Relaxed structures: Ag2In2STe3

Hydrostatic pressure was applied to Ag2In2STe3. The atoms and the lattice relaxed at each pressure.

Ag2In2STe3 (C2), relaxed in HSE06 (our DFT code):
{"group": "C2", "cell": {"a": 13.838, "b": 6.417, "c": 6.34, "beta": 116.14}, "sites": [["Ag", "4c", 0.1136, 0.9987, 0.8377], ["In", "4c", 0.1206, 0.4635, 0.3836], ["S", "2b", 0, 0.2472, 0.5], ["Te", "2a", 0, 0.7229, 0], ["Te", "4c", 0.2498, 0.2224, 0.2434]]}

Ag2In2STe3 (C2), at 1.5 GPa, relaxed in HSE06 (our DFT code):
{"group": "C2", "cell": {"a": 13.691, "b": 6.352, "c": 6.264, "beta": 116.12}, "sites": [["Ag", "4c", 0.1125, 0.9978, 0.8326], ["In", "4c", 0.1212, 0.4642, 0.3828], ["S", "2b", 0, 0.2481, 0.5], ["Te", "2a", 0, 0.7261, 0], ["Te", "4c", 0.2491, 0.2206, 0.2398]]}

Ag2In2STe3 (C2), at 1.5 GPa, relaxed in PBEsol (VASP):
{"group": "C2", "cell": {"a": 13.625, "b": 6.239, "c": 6.178, "beta": 115.92}, "sites": [["Ag", "4c", 0.1118, 0.9975, 0.8267], ["In", "4c", 0.1216, 0.4642, 0.3811], ["S", "2b", 0, 0.2421, 0.5], ["Te", "2a", 0, 0.737, 0], ["Te", "4c", 0.2487, 0.2184, 0.2303]]}

Ag2In2STe3 (C2), at 1.5 GPa, relaxed in r2SCAN (our DFT code):
{"group": "C2", "cell": {"a": 13.69, "b": 6.345, "c": 6.243, "beta": 116.16}, "sites": [["Ag", "4c", 0.1109, 0.9945, 0.82], ["In", "4c", 0.1218, 0.4661, 0.3807], ["S", "2b", 0, 0.2514, 0.5], ["Te", "2a", 0, 0.7331, 0], ["Te", "4c", 0.2471, 0.2168, 0.2336]]}

Ag2In2STe3 (C2), at 3 GPa, relaxed in HSE06 (our DFT code):
{"group": "C2", "cell": {"a": 13.551, "b": 6.303, "c": 6.194, "beta": 116.14}, "sites": [["Ag", "4c", 0.1111, 0.9954, 0.8224], ["In", "4c", 0.1219, 0.4659, 0.3805], ["S", "2b", 0, 0.2522, 0.5], ["Te", "2a", 0, 0.7312, 0], ["Te", "4c", 0.2475, 0.2166, 0.235]]}

Ag2In2STe3 (C2), at 3 GPa, relaxed in PBEsol (VASP):
{"group": "C2", "cell": {"a": 13.274, "b": 6.273, "c": 6.055, "beta": 116.83}, "sites": [["Ag", "4c", 0.1031, 0.978, 0.7623], ["In", "4c", 0.1256, 0.4755, 0.3674], ["S", "2b", 0, 0.2736, 0.5], ["Te", "2a", 0, 0.7624, 0], ["Te", "4c", 0.2389, 0.1982, 0.2094]]}

Ag2In2STe3 (C2), at 3 GPa, relaxed in r2SCAN (our DFT code):
{"group": "C2", "cell": {"a": 13.443, "b": 6.362, "c": 6.117, "beta": 116.76}, "sites": [["Ag", "4c", 0.1038, 0.9796, 0.7719], ["In", "4c", 0.1249, 0.4742, 0.3731], ["S", "2b", 0, 0.2726, 0.5], ["Te", "2a", 0, 0.7503, 0], ["Te", "4c", 0.2396, 0.2044, 0.2173]]}

Ag2In2STe3 (C2), at 6 GPa, relaxed in HSE06 (our DFT code):
{"group": "C2", "cell": {"a": 13.135, "b": 6.276, "c": 6.007, "beta": 116.67}, "sites": [["Ag", "4c", 0.1041, 0.9777, 0.7576], ["In", "4c", 0.1256, 0.4772, 0.3656], ["S", "2b", 0, 0.2806, 0.5], ["Te", "2a", 0, 0.7596, 0], ["Te", "4c", 0.2371, 0.1947, 0.2126]]}

Ag2In2STe3 (C2), at 6 GPa, relaxed in PBEsol (VASP):
{"group": "C2", "cell": {"a": 12.774, "b": 6.182, "c": 5.924, "beta": 115.99}, "sites": [["Ag", "4c", 0.105, 0.977, 0.7315], ["In", "4c", 0.1274, 0.4819, 0.3477], ["S", "2b", 0, 0.2879, 0.5], ["Te", "2a", 0, 0.7835, 0], ["Te", "4c", 0.2364, 0.1751, 0.2021]]}

Ag2In2STe3 (C2), at 6 GPa, relaxed in r2SCAN (our DFT code):
{"group": "C2", "cell": {"a": 13.067, "b": 6.297, "c": 5.969, "beta": 116.6}, "sites": [["Ag", "4c", 0.1028, 0.9741, 0.7416], ["In", "4c", 0.1265, 0.4796, 0.3615], ["S", "2b", 0, 0.2846, 0.5], ["Te", "2a", 0, 0.7669, 0], ["Te", "4c", 0.2354, 0.1902, 0.2066]]}
